Relaxed surfaces of BaZn2Pt3 (P6/mmm)

Miller indices refer to the conventional cell with roughly a = 5.6 Å, c = 4.1 Å. A slab's termination, or an adsorbate's site, needn't be the most stable one. Unless it was free, the lattice is the bulk crystal's, which may come from another functional.

A (20-21) slab (10 Ba, 30 Pt and 20 Zn atoms), relaxed in r2SCAN:
60
Lattice="9.8323 0 0 -3.3071 10.9145 0 0 0 26.309" pbc="T T F"
Ba 6.39 10.859 7.922
Zn 3.28 3.939 8.556
Zn 1.68 9.476 8.57
Pt 6.594 0.572 9.113
Pt 0.957 3.098 9.065
Pt 4.095 8.619 9.111
Pt -0.754 8.878 9.063
Zn 8.173 2.645 9.205
Pt 5.668 3.116 9.158
Pt 4.727 6.007 9.152
Zn 6.575 7.785 9.226
Ba 1.27 6.347 9.57
Ba 3.329 1 9.949
Zn 6.644 5.013 10.478
Zn 4.853 10.394 10.755
Pt -0.053 1.467 11.036
Pt -2.541 9.654 11.024
Pt -0.844 4.184 11.103
Pt 4.048 4.215 11.103
Pt -1.698 6.972 11.102
Pt 2.401 9.653 11.092
Zn 1.605 3.474 11.453
Zn -0.052 8.911 11.456
Ba 4.805 7.379 12.042
Ba 6.57 2.032 12.09
Zn 0 5.966 12.741
Zn 1.606 0.476 12.762
Pt 3.242 2.457 13.149
Pt 2.414 5.2 13.155
Pt 7.33 5.2 13.155
Pt 1.585 7.943 13.16
Pt 0.76 10.657 13.155
Pt 5.676 10.657 13.155
Zn 3.221 9.924 13.547
Zn 4.827 4.434 13.568
Ba -1.743 8.368 14.219
Ba 0.022 3.021 14.267
Zn 4.879 1.489 14.853
Zn 3.222 6.926 14.856
Pt 2.426 0.747 15.217
Pt 6.525 3.428 15.207
Pt 0.779 6.185 15.206
Pt 5.672 6.216 15.206
Pt 7.368 0.746 15.285
Pt 4.88 8.933 15.273
Zn 9.806 0.006 15.554
Zn 8.016 5.387 15.831
Ba 1.498 9.4 16.36
Ba 3.558 4.053 16.739
Zn 8.084 2.615 17.083
Zn 6.486 7.755 17.104
Pt 5.582 1.522 17.246
Pt 0.732 1.781 17.198
Pt 0.1 4.393 17.157
Pt -0.841 7.284 17.151
Pt 3.871 7.302 17.244
Pt -1.767 9.828 17.196
Zn 3.148 0.924 17.739
Zn 1.547 6.461 17.753
Ba 4.962 10.456 18.387

A (20-21) slab (5 Ba, 15 Pt and 10 Zn atoms), relaxed in r2SCAN with the first 11 atoms held:
30
Lattice="5.7023 0 0 2.8511 9.4098 0 0 0 25.6084" pbc="T T F"
Pt 1.426 0.409 11.053
Pt 4.277 0.409 11.053
Pt 2.851 5.114 11.053
Zn 2.851 2.545 11.403
Ba 5.702 6.818 12.104
Zn 5.702 1.681 12.804
Pt 1.426 3.818 13.155
Pt 4.277 3.818 13.155
Pt 2.851 8.523 13.155
Zn 2.851 5.954 13.505
Ba 2.851 0.817 14.205
Ba 2.851 9.344 7.919
Zn 2.851 4.288 8.519
Pt 2.851 1.783 9.004
Pt 4.319 6.429 9.085
Pt 7.086 6.429 9.085
Zn 5.702 8.553 9.285
Ba 5.702 3.477 9.934
Zn 2.851 7.693 10.735
Zn 5.702 5.084 14.835
Pt 5.702 2.537 15.188
Pt 4.303 7.25 15.205
Pt 7.101 7.25 15.205
Zn 2.851 9.239 15.825
Ba 2.851 4.491 16.622
Pt 1.523 1.341 17.117
Pt 4.179 1.341 17.117
Zn 5.702 8.502 17.087
Pt 5.702 5.803 17.179
Zn 5.702 3.335 17.717

A (10-11) slab (10 Ba, 30 Pt and 20 Zn atoms), relaxed in r2SCAN:
60
Lattice="6.9682 0 0 2.3018 10.4062 0 0 0 31.3529" pbc="T T F"
Pt 4.735 8.397 8.208
Zn 2.666 4.309 8.336
Zn 7.004 9.391 8.403
Ba 2.164 1.003 9.065
Ba 6.858 6.182 9.142
Pt 2.274 8.813 9.505
Pt 5.683 1.04 9.619
Pt 3.424 6.334 9.562
Pt 4.618 3.492 9.665
Zn 6.957 3.09 10.454
Zn 4.617 8.354 10.614
Pt 2.247 4.174 10.956
Pt 6.963 9.324 11.072
Zn 4.616 5.222 11.531
Zn 2.339 10.387 11.516
Ba 4.607 2.05 12.548
Pt 1.145 2.074 12.543
Ba 2.231 7.257 12.532
Pt 6.932 4.669 12.551
Pt 5.784 7.264 12.596
Pt 4.621 9.9 12.601
Zn 2.281 4.139 13.576
Zn 6.914 9.355 13.631
Pt 4.598 5.175 14.126
Pt 9.235 10.404 14.131
Zn 2.274 1.042 14.638
Zn 6.917 6.208 14.638
Pt 4.582 0.499 15.694
Pt 3.421 3.097 15.676
Ba 6.905 3.097 15.676
Pt 2.261 5.694 15.659
Ba 4.572 8.3 15.676
Pt 8.056 8.3 15.676
Zn 4.569 5.151 16.715
Zn 9.196 10.392 16.715
Pt 2.245 1.018 17.226
Pt 6.878 6.196 17.222
Zn 2.231 7.244 17.722
Zn 4.562 2.054 17.777
Pt 6.879 1.524 18.802
Ba 2.236 4.143 18.805
Pt 5.698 4.119 18.81
Pt 4.524 6.7 18.752
Pt 3.361 9.335 18.757
Ba 6.914 9.342 18.82
Zn 2.227 0.971 19.822
Zn 6.806 6.212 19.837
Pt 2.182 7.275 20.281
Pt 4.596 2.019 20.397
Zn 4.527 8.245 20.739
Zn 6.854 3.103 20.899
Pt 2.224 2.701 21.688
Pt 1.159 5.154 21.734
Pt 6.87 7.787 21.848
Pt 5.72 10.266 21.791
Ba 6.952 0.011 22.211
Ba 4.679 5.191 22.288
Zn 4.177 1.884 23.017
Zn 2.14 7.208 22.95
Pt 4.409 8.203 23.145

A (30-31) slab (14 Ba, 42 Pt and 28 Zn atoms), relaxed in r2SCAN:
84
Lattice="11.4046 0 0 2.8511 12.9901 0 0 0 26.4576" pbc="T T F"
Pt 2.859 1.834 8.108
Ba 11.523 3.438 8.483
Ba 5.586 3.462 8.485
Zn 2.851 8.019 8.609
Zn 8.557 8.015 8.616
Zn 5.703 12.305 8.584
Zn 11.408 12.314 8.753
Pt 4.345 10.136 8.892
Pt 7.059 10.136 8.895
Pt 10.057 10.118 8.89
Pt 12.757 10.118 8.886
Pt 2.854 5.669 9.496
Pt 8.549 5.654 9.492
Zn 2.826 11.857 9.935
Zn 8.58 11.852 9.944
Zn 8.553 3.111 10.14
Ba 5.703 7.389 10.087
Ba 11.404 7.373 10.092
Pt 7.179 0.966 10.218
Pt 9.93 0.966 10.218
Zn 2.85 3.127 10.236
Pt 1.439 0.917 10.262
Pt 4.269 0.917 10.259
Pt 8.555 9.248 11.004
Pt 2.848 9.255 11.007
Zn 5.713 2.469 11.701
Zn 11.395 2.468 11.703
Pt 1.408 4.614 11.697
Pt 4.296 4.615 11.697
Pt 7.122 4.598 11.696
Pt 9.983 4.599 11.698
Ba 5.697 11.119 11.678
Ba 11.406 11.116 11.709
Zn 2.854 6.781 11.754
Zn 8.549 6.776 11.755
Pt 2.864 12.945 12.444
Pt 8.535 12.948 12.443
Ba 2.851 1.827 13.229
Ba 8.553 1.827 13.229
Zn 5.715 6.17 13.184
Zn 11.397 6.164 13.192
Pt 4.277 8.322 13.229
Pt 7.129 8.33 13.227
Pt 9.979 8.322 13.229
Pt 12.829 8.314 13.231
Zn 2.839 10.474 13.273
Zn 8.561 10.48 13.265
Pt 5.69 3.699 14.013
Pt 11.423 3.696 14.014
Ba 8.552 5.527 14.748
Zn 5.699 9.863 14.704
Zn 11.409 9.868 14.703
Zn 5.711 1.186 14.754
Zn 11.394 1.185 14.756
Ba 2.856 5.524 14.779
Pt 4.257 12.029 14.761
Pt 7.145 12.03 14.76
Pt 9.975 12.045 14.76
Pt 12.835 12.046 14.762
Pt 5.705 7.389 15.451
Pt 11.403 7.395 15.454
Zn 2.852 0.527 16.222
Pt 1.433 2.736 16.198
Pt 4.263 2.736 16.195
Pt 7.177 2.688 16.24
Pt 9.928 2.688 16.239
Zn 8.553 0.543 16.317
Ba 2.85 9.255 16.37
Ba 8.554 9.271 16.365
Zn 5.728 4.787 16.523
Zn 11.378 4.792 16.513
Pt 5.7 10.975 16.962
Pt 11.409 10.99 16.965
Pt 1.494 6.508 17.562
Pt 4.208 6.508 17.565
Pt 7.201 6.526 17.572
Pt 9.901 6.525 17.568
Zn 8.55 4.33 17.704
Zn 5.702 8.625 17.849
Zn 11.401 8.628 17.842
Zn 2.85 4.339 17.873
Ba 0.116 0.192 17.973
Ba 5.583 0.216 17.975
Pt 2.843 1.82 18.35
